Relaxed structures from a DFT study of atomic N adsorbed on bare Ti(0001)

They can include metastable forms and reference structures, such as a clean host or a free molecule. Learned potentials proposed many of the starting structures, and made any amorphous part.

A slab (NTi64, net moment 11.4 μB), relaxed in rev-vdW-DF2 with the first 32 atoms held:
65
Lattice="11.6682 0 0 -5.8341 10.1049 0 0 0 23.9136" pbc="T T F"
Ti 0 1.684 4.982
Ti 2.917 1.684 4.982
Ti 5.834 1.684 4.982
Ti 8.751 1.684 4.982
Ti -1.459 4.211 4.982
Ti 1.459 4.211 4.982
Ti 4.375 4.211 4.982
Ti 7.293 4.211 4.982
Ti -2.917 6.737 4.982
Ti 0 6.737 4.982
Ti 2.917 6.737 4.982
Ti 5.834 6.737 4.982
Ti -4.375 9.262 4.982
Ti -1.459 9.262 4.982
Ti 1.459 9.262 4.982
Ti 4.375 9.262 4.982
Ti 1.459 0.842 7.287
Ti 4.375 0.842 7.287
Ti 7.293 0.842 7.287
Ti 10.209 0.842 7.287
Ti 0 3.369 7.287
Ti 2.918 3.369 7.287
Ti 5.834 3.369 7.287
Ti 8.751 3.369 7.287
Ti -1.459 5.895 7.287
Ti 1.459 5.895 7.287
Ti 4.375 5.895 7.287
Ti 7.293 5.895 7.287
Ti -2.917 8.421 7.287
Ti 0 8.421 7.287
Ti 2.918 8.421 7.287
Ti 5.834 8.421 7.287
Ti 0.013 1.665 9.66
Ti 2.913 1.686 9.689
Ti 5.816 1.665 9.66
Ti 8.749 1.716 9.693
Ti -1.468 4.215 9.702
Ti 1.48 4.207 9.662
Ti 4.35 4.207 9.664
Ti 7.299 4.213 9.702
Ti -2.917 6.731 9.704
Ti -0.027 6.723 9.692
Ti 5.855 6.725 9.692
Ti 2.916 6.779 9.656
Ti 1.496 9.242 9.653
Ti 4.337 9.242 9.655
Ti -4.385 9.286 9.662
Ti -1.452 9.287 9.661
Ti 7.269 0.815 11.805
Ti 10.244 0.813 11.807
Ti 0.032 3.348 11.799
Ti 5.813 3.348 11.801
Ti 1.501 5.879 11.808
Ti 4.347 5.878 11.811
Ti -2.91 8.449 11.804
Ti 0.013 8.454 11.805
Ti 5.832 8.454 11.81
Ti 1.472 0.843 11.86
Ti 4.372 0.845 11.856
Ti 2.923 3.357 11.862
Ti 2.924 8.416 11.86
Ti 8.758 3.373 12.015
Ti -1.459 5.885 12.011
Ti 7.304 5.886 12.01
N -2.912 5.051 12.905

A slab (NTi64, net moment 3.7 μB), relaxed in vdW-DF2 with the first 32 atoms held:
65
Lattice="11.8977 0 0 -5.9488 10.3037 0 0 0 24.384" pbc="T T F"
Ti 0 1.717 5.08
Ti 2.975 1.717 5.08
Ti 5.949 1.717 5.08
Ti 8.924 1.717 5.08
Ti -1.487 4.294 5.08
Ti 1.487 4.294 5.08
Ti 4.461 4.294 5.08
Ti 7.436 4.294 5.08
Ti -2.975 6.869 5.08
Ti 0 6.869 5.08
Ti 2.975 6.869 5.08
Ti 5.949 6.869 5.08
Ti -4.461 9.445 5.08
Ti -1.487 9.445 5.08
Ti 1.487 9.445 5.08
Ti 4.461 9.445 5.08
Ti 1.487 0.859 7.43
Ti 4.461 0.859 7.43
Ti 7.436 0.859 7.43
Ti 10.41 0.859 7.43
Ti 0 3.435 7.43
Ti 2.975 3.435 7.43
Ti 5.949 3.435 7.43
Ti 8.924 3.435 7.43
Ti -1.487 6.011 7.43
Ti 1.487 6.011 7.43
Ti 4.461 6.011 7.43
Ti 7.436 6.011 7.43
Ti -2.975 8.586 7.43
Ti 0 8.586 7.43
Ti 2.975 8.586 7.43
Ti 5.949 8.586 7.43
Ti 0.008 1.703 9.85
Ti 2.97 6.906 9.848
Ti 1.515 9.43 9.845
Ti 4.428 9.431 9.847
Ti 2.967 1.722 9.873
Ti 5.931 1.702 9.85
Ti 8.918 1.745 9.881
Ti -1.496 4.298 9.891
Ti 1.503 4.294 9.85
Ti 4.437 4.293 9.853
Ti 7.436 4.297 9.891
Ti -2.978 6.868 9.891
Ti -0.025 6.86 9.881
Ti 5.961 6.862 9.88
Ti -4.473 9.466 9.853
Ti -1.484 9.467 9.851
Ti 7.418 0.837 12.043
Ti 10.442 0.835 12.045
Ti 0.036 3.413 12.034
Ti 5.925 3.413 12.036
Ti 1.524 5.996 12.046
Ti 4.441 5.995 12.049
Ti -2.967 8.618 12.038
Ti 0.011 8.614 12.043
Ti 5.952 8.613 12.048
Ti 1.502 0.859 12.086
Ti 4.456 0.861 12.083
Ti 2.981 3.421 12.087
Ti 2.983 8.582 12.084
Ti 8.932 3.435 12.25
Ti -1.484 6.003 12.248
Ti 7.446 6.005 12.245
N -2.969 5.15 13.138

A slab (NTi64, net moment 4.8 μB), relaxed in RPBE with the first 32 atoms held:
65
Lattice="11.8731 0 0 -5.9366 10.2824 0 0 0 24.3336" pbc="T T F"
Ti 0 1.714 5.069
Ti 2.969 1.714 5.069
Ti 5.936 1.714 5.069
Ti 8.905 1.714 5.069
Ti -1.484 4.285 5.069
Ti 1.484 4.285 5.069
Ti 4.452 4.285 5.069
Ti 7.421 4.285 5.069
Ti -2.969 6.855 5.069
Ti 0 6.855 5.069
Ti 2.969 6.855 5.069
Ti 5.936 6.855 5.069
Ti -4.452 9.425 5.069
Ti -1.484 9.425 5.069
Ti 1.484 9.425 5.069
Ti 4.452 9.425 5.069
Ti 1.484 0.857 7.415
Ti 4.452 0.857 7.415
Ti 7.421 0.857 7.415
Ti 10.388 0.857 7.415
Ti 0 3.428 7.415
Ti 2.969 3.428 7.415
Ti 5.936 3.428 7.415
Ti 8.905 3.428 7.415
Ti -1.484 5.998 7.415
Ti 1.484 5.998 7.415
Ti 4.452 5.998 7.415
Ti 7.421 5.998 7.415
Ti -2.969 8.569 7.415
Ti 0 8.569 7.415
Ti 2.969 8.569 7.415
Ti 5.936 8.569 7.415
Ti 0.012 1.694 9.836
Ti 5.923 1.695 9.836
Ti 1.506 4.283 9.838
Ti 4.431 4.283 9.838
Ti -4.461 9.445 9.837
Ti -1.475 9.446 9.837
Ti 2.969 1.714 9.868
Ti 8.905 1.744 9.866
Ti -1.493 4.289 9.872
Ti 7.429 4.287 9.871
Ti -2.968 6.848 9.873
Ti -0.024 6.84 9.865
Ti 5.961 6.841 9.864
Ti 2.969 6.885 9.854
Ti 1.512 9.41 9.852
Ti 4.425 9.41 9.852
Ti 7.408 0.854 12.037
Ti 10.401 0.854 12.038
Ti 0.03 3.408 12.014
Ti 5.905 3.408 12.014
Ti 1.493 5.989 12.039
Ti 4.444 5.989 12.038
Ti -2.968 8.606 12.017
Ti -0.003 8.58 12.037
Ti 5.939 8.58 12.037
Ti 1.487 0.858 12.068
Ti 4.45 0.858 12.069
Ti 2.969 3.426 12.07
Ti 2.968 8.569 12.091
Ti 8.905 3.46 12.223
Ti -1.512 5.98 12.219
Ti 7.448 5.98 12.216
N -2.968 5.143 13.134
